Relaxed structures: CoAl(110) on N-ended TaN(10−12) (tungsten carbide structure)

The metal film is strained to fit the substrate, and the learned potential PET-MAD placed it. DFT then relaxed the substrate's upper half and the film's two nearest planes, with the rest of the film rigid.

The substrate's slab alone (28 N and 28 Ta atoms), relaxed in r2SCAN+rVV10:
56
Lattice="5.2145 2.6183 0 -5.2588 10.4732 0 0 0 26.7156" pbc="T T F"
Ta -1.208 2.67 5.5
Ta -2.522 5.289 5.5
Ta -3.837 7.907 5.5
Ta -5.152 10.525 5.5
N 0.755 2.019 6.297
N -0.56 4.637 6.297
N -1.874 7.255 6.297
N -3.189 9.873 6.297
Ta 2.724 3.007 6.587
Ta 1.409 5.625 6.587
Ta 0.094 8.243 6.587
Ta -1.221 10.862 6.587
N 4.684 2.351 7.48
N 3.369 4.969 7.48
N 2.054 7.588 7.48
N 0.739 10.206 7.48
Ta 1.413 0.71 7.897
Ta 0.099 3.328 7.897
Ta -1.216 5.946 7.897
Ta -2.531 8.565 7.897
N 2.048 2.667 8.696
N 0.733 5.286 8.696
N -0.582 7.904 8.696
N -1.897 10.522 8.696
Ta 3.988 3.642 9.161
Ta 2.674 6.26 9.161
Ta 1.359 8.879 9.161
Ta 0.044 11.497 9.161
N 0.715 0.359 10.014
N -0.6 2.977 10.014
N -1.915 5.596 10.014
N -3.229 8.214 10.014
Ta 2.659 1.335 10.377
Ta 1.344 3.954 10.377
Ta 0.029 6.572 10.377
Ta -1.285 9.19 10.377
N 3.283 3.288 11.141
N 1.968 5.906 11.141
N 0.654 8.525 11.141
N -0.661 11.143 11.141
Ta 0.068 1.674 11.768
Ta -1.247 4.292 11.768
Ta -2.561 6.91 11.768
Ta -3.876 9.529 11.768
N 1.993 1.001 12.374
N 0.678 3.619 12.374
N -0.637 6.238 12.374
N -1.951 8.856 12.374
Ta 3.863 1.94 12.882
Ta 2.548 4.559 12.882
Ta 1.233 7.177 12.882
Ta -0.082 9.795 12.882
N 4.076 3.687 13.642
N 2.761 6.305 13.642
N 1.447 8.924 13.642
N 0.132 11.542 13.642

The strained film alone (24 Al and 24 Co atoms), relaxed in r2SCAN+rVV10:
48
Lattice="5.2145 2.6183 0 -5.2588 10.4732 0 0 0 26.7156" pbc="T T F"
Al -0.749 2.029 15.793
Al 1.858 3.338 15.793
Al -2.502 5.52 15.793
Al 0.105 6.829 15.793
Al -4.255 9.011 15.793
Al -1.648 10.32 15.793
Co 1.431 0.936 15.941
Co 4.038 2.245 15.941
Co -0.322 4.427 15.941
Co 2.285 5.736 15.941
Co -2.075 7.918 15.941
Co 0.532 9.227 15.941
Al 0.126 0.281 17.83
Al 2.733 1.59 17.83
Al -1.627 3.772 17.83
Al 0.981 5.081 17.83
Al -3.38 7.263 17.83
Al -0.772 8.572 17.83
Co 0.554 2.681 17.873
Co 3.161 3.99 17.873
Co -1.199 6.172 17.873
Co 1.409 7.481 17.873
Co -2.952 9.663 17.873
Co -0.344 10.972 17.873
Co 1.43 0.935 19.815
Al -0.75 2.026 19.815
Co 4.038 2.244 19.815
Al 1.857 3.335 19.815
Co -0.323 4.426 19.815
Al -2.503 5.517 19.815
Co 2.285 5.735 19.815
Al 0.105 6.826 19.815
Co -2.075 7.917 19.815
Al -4.255 9.008 19.815
Co 0.532 9.226 19.815
Al -1.648 10.317 19.815
Al 0.127 0.28 21.808
Al 2.734 1.589 21.808
Co 0.554 2.68 21.808
Al -1.626 3.771 21.808
Co 3.161 3.99 21.808
Al 0.981 5.081 21.808
Co -1.199 6.172 21.808
Al -3.379 7.263 21.808
Co 1.408 7.481 21.808
Al -0.772 8.572 21.808
Co -2.952 9.662 21.808
Co -0.345 10.972 21.808
